Relaxed surfaces of Ta7N9 (C2/m)

Miller indices refer to the conventional cell with roughly a = 9.7 Å, b = 4.2 Å, c = 9.2 Å, beta = 108.4°. A slab's termination, or an adsorbate's site, needn't be the most stable one. Unless it was free, the lattice is the bulk crystal's, which may come from another functional.

A (010) slab (45 N and 35 Ta atoms), relaxed in r2SCAN:
80
Lattice="9.1398 0 0 -3.0683 9.1672 0 0 0 23.4309" pbc="T T F"
N 1.568 1.479 7.269
N 7.711 1.54 7.319
N -1.64 7.627 7.319
N 4.503 7.688 7.269
N 4.533 1.432 7.361
N 1.603 4.491 7.424
N -1.534 4.584 7.399
N 4.468 4.676 7.424
N 1.538 7.735 7.361
Ta 0 0 7.649
Ta 6.165 0.122 7.592
Ta 3.122 2.95 7.596
Ta -0.123 3.165 7.56
Ta 6.194 6.002 7.56
Ta 2.95 6.217 7.596
Ta -0.094 9.045 7.592
Ta 4.628 1.678 9.537
Ta 4.672 4.461 9.549
Ta -1.534 4.584 9.537
Ta 1.399 4.706 9.549
Ta 1.443 7.49 9.537
N 0 0 9.574
N 3.102 0.004 9.609
Ta 7.567 1.541 9.555
N 0.002 3.038 9.594
N 2.964 3.093 9.594
N 6.15 3.059 9.604
N -0.079 6.108 9.604
N 3.108 6.074 9.594
N 6.069 6.129 9.594
Ta -1.496 7.626 9.555
N 2.969 9.163 9.609
Ta 0 0 11.715
Ta 6.249 0.013 11.715
N 4.543 1.42 11.715
N 1.525 1.529 11.715
N 7.62 1.617 11.715
Ta 3.105 2.958 11.715
Ta -0.044 3.107 11.715
N 1.581 4.534 11.715
N -1.534 4.584 11.715
N 4.49 4.633 11.715
Ta 6.116 6.061 11.715
Ta 2.966 6.21 11.715
N -1.548 7.551 11.715
N 4.546 7.638 11.715
N 1.529 7.747 11.715
Ta -0.177 9.154 11.715
N 3.102 0.004 13.822
N 0.002 3.038 13.837
N 2.964 3.093 13.837
N 6.15 3.059 13.827
N -0.079 6.108 13.827
N 3.108 6.074 13.837
N 6.069 6.129 13.837
N 2.969 9.163 13.822
N 0 0 13.857
Ta 7.567 1.541 13.876
Ta 4.628 1.678 13.893
Ta 4.672 4.461 13.882
Ta -1.534 4.584 13.894
Ta 1.399 4.706 13.882
Ta 1.443 7.49 13.893
Ta -1.496 7.626 13.876
Ta 0 0 15.782
Ta 6.165 0.122 15.839
Ta 3.122 2.95 15.835
Ta 2.95 6.217 15.835
Ta -0.094 9.045 15.839
Ta -0.123 3.165 15.871
Ta 6.194 6.002 15.871
N 1.603 4.491 16.006
N -1.534 4.584 16.032
N 4.468 4.676 16.006
N 4.533 1.432 16.07
N 7.711 1.54 16.112
N -1.64 7.627 16.112
N 1.538 7.735 16.07
N 1.568 1.479 16.161
N 4.503 7.688 16.161

A (10-1) slab (54 N and 42 Ta atoms), relaxed in r2SCAN:
96
Lattice="4.2655 0 0 0 21.991 0 0 0 26.3301" pbc="T T F"
N 2.133 21.837 7.194
Ta 0 21.464 7.365
N 0 19.59 7.727
N 0 8.608 7.949
N 2.133 17.552 8.248
N 2.133 6.548 8.268
Ta 0 6.737 8.447
Ta 0 17.749 8.413
N 0 15.552 8.543
N 0 4.559 8.618
Ta 2.133 4.622 9.042
N 2.133 13.459 8.988
Ta 2.133 15.581 8.955
Ta 2.133 0.306 9.139
N 2.133 2.472 9.09
N 0 0.536 9.18
Ta 0 2.648 9.419
N 0 11.495 9.357
Ta 0 13.599 9.377
Ta 0 9.426 9.604
Ta 2.133 11.517 9.804
Ta 0 20.323 9.758
N 2.133 9.402 9.976
N 2.133 20.333 9.989
Ta 2.133 18.221 10.291
N 0 7.299 10.398
Ta 2.133 7.266 10.407
N 0 18.229 10.414
N 2.133 16.125 10.83
N 2.133 5.089 10.883
N 0 2.932 11.342
N 0 13.972 11.31
Ta 2.133 14.005 11.255
Ta 2.133 2.827 11.372
N 2.133 0.818 11.642
N 2.133 11.86 11.712
N 0 9.672 12.018
N 0 20.684 12.025
Ta 2.133 9.69 12.179
Ta 2.133 20.908 12.168
N 2.133 18.669 12.426
Ta 0 7.598 12.6
N 2.133 7.653 12.606
Ta 0 18.575 12.625
N 0 5.46 12.927
Ta 2.133 5.574 12.918
N 0 16.431 12.893
Ta 2.133 16.56 12.93
Ta 0 3.359 13.4
N 2.133 3.488 13.437
Ta 0 14.344 13.412
N 2.133 14.459 13.403
Ta 2.133 1.344 13.705
N 0 12.265 13.724
Ta 2.133 12.321 13.73
N 0 1.25 13.904
Ta 0 10.229 14.151
Ta 0 21.002 14.163
N 2.133 10.247 14.312
N 2.133 21.226 14.305
N 0 8.059 14.618
N 0 19.101 14.688
N 2.133 5.946 15.02
N 2.133 16.987 14.988
Ta 0 17.092 14.958
Ta 0 5.914 15.075
N 0 14.83 15.447
N 0 3.794 15.5
N 2.133 1.69 15.916
N 2.133 12.619 15.932
Ta 0 12.653 15.923
Ta 0 1.697 16.039
N 0 21.576 16.341
N 0 10.516 16.354
Ta 0 8.402 16.526
Ta 2.133 21.586 16.572
Ta 2.133 10.493 16.726
Ta 2.133 17.271 16.911
Ta 2.133 6.32 16.953
N 2.133 8.424 16.973
N 2.133 19.383 17.15
N 0 17.446 17.24
Ta 0 19.613 17.191
N 0 6.46 17.342
Ta 0 15.296 17.288
Ta 0 4.337 17.375
N 2.133 15.359 17.712
N 2.133 4.366 17.787
Ta 2.133 2.169 17.918
Ta 2.133 13.182 17.883
N 0 2.367 18.083
N 0 13.37 18.062
N 2.133 11.311 18.381
N 2.133 0.329 18.603
Ta 2.133 20.446 18.965
N 0 20.073 19.136
